Relaxed structures from a DFT study of the gas-phase reaction Mo(cyclo[CH2CHCHCHCHCHCH])(CO)2 + SiH(OSiH3)3 → MoH(cyclo[CH2CHCHCHCHCHCH])(Si(OSiH3)3)(CO)2; second reactant: a molecular model of a hydride, surface modeled: silica

They can include metastable forms and fragments. Learned potentials proposed many of the starting structures.

A free molecule (9 C, 18 H, 1 Mo, 5 O and 4 Si atoms, singlet), relaxed in ωB97X-D3(BJ):
37
pbc="F F F"
Mo -0.454 0.302 0.966
C 0.077 2.275 -0.088
H 1.007 2.488 -0.619
C -0.915 1.608 -0.852
H -0.659 1.415 -1.895
C -2.169 1.076 -0.399
H -2.638 0.381 -1.101
C -2.681 1.132 0.889
H -3.543 0.489 1.085
C -2.399 2.235 1.89
H -2.75 3.213 1.513
H -2.964 2.026 2.808
C -0.922 2.286 2.23
H -0.654 2.397 3.284
C 0.079 2.563 1.314
H 1.06 2.836 1.716
C -1.024 -0.842 2.529
O -1.372 -1.476 3.415
C 1.392 -0.101 1.524
O 2.474 -0.336 1.844
H -0.954 -1.168 0.195
Si 3.321 0.101 -1.377
H 4.091 -0.988 -0.728
H 3.878 0.376 -2.726
H 3.443 1.34 -0.56
O 1.745 -0.29 -1.549
Si 0.499 -1.097 -0.817
O 1.141 -2.538 -0.365
Si 0.769 -3.609 0.818
H 1.192 -3.099 2.148
H -0.695 -3.867 0.856
H 1.484 -4.876 0.531
O -0.494 -1.358 -2.115
Si -0.151 -1.251 -3.715
H 1.09 -1.982 -4.074
H -1.297 -1.835 -4.459
H -0.008 0.176 -4.118

The reactants' complex (9 C, 18 H, 1 Mo, 5 O and 4 Si atoms, singlet), relaxed in ωB97X-D3(BJ):
37
pbc="F F F"
Mo -0.572 0.46 1.056
C -2.124 1.891 0.105
H -2.771 1.718 -0.757
C -2.615 1.427 1.354
H -3.588 0.928 1.312
C -1.943 1.362 2.606
H -2.437 0.757 3.372
C -0.616 1.785 2.839
H -0.212 1.502 3.816
C 0.004 3.011 2.189
H -0.603 3.918 2.366
H 0.989 3.187 2.642
C 0.192 2.763 0.706
H 1.139 3.072 0.255
C -0.839 2.467 -0.169
H -0.597 2.511 -1.237
C 1.026 -0.188 2.039
O 1.911 -0.505 2.707
C -1.332 -1.275 1.501
O -1.818 -2.289 1.783
Si 1.792 0.473 -1.424
H 2.66 0.562 -0.235
H 2.392 -0.438 -2.428
H 1.595 1.809 -2.031
O 0.304 -0.153 -0.997
Si -0.503 -1.481 -1.584
H -1.941 -1.295 -1.389
O -0.182 -1.548 -3.177
Si 0.814 -2.406 -4.169
H 0.019 -3.415 -4.909
H 1.868 -3.086 -3.373
H 1.444 -1.463 -5.124
O 0.061 -2.811 -0.865
Si 1.331 -3.219 0.106
H 1.88 -4.503 -0.391
H 0.893 -3.357 1.51
H 2.378 -2.169 -0.003
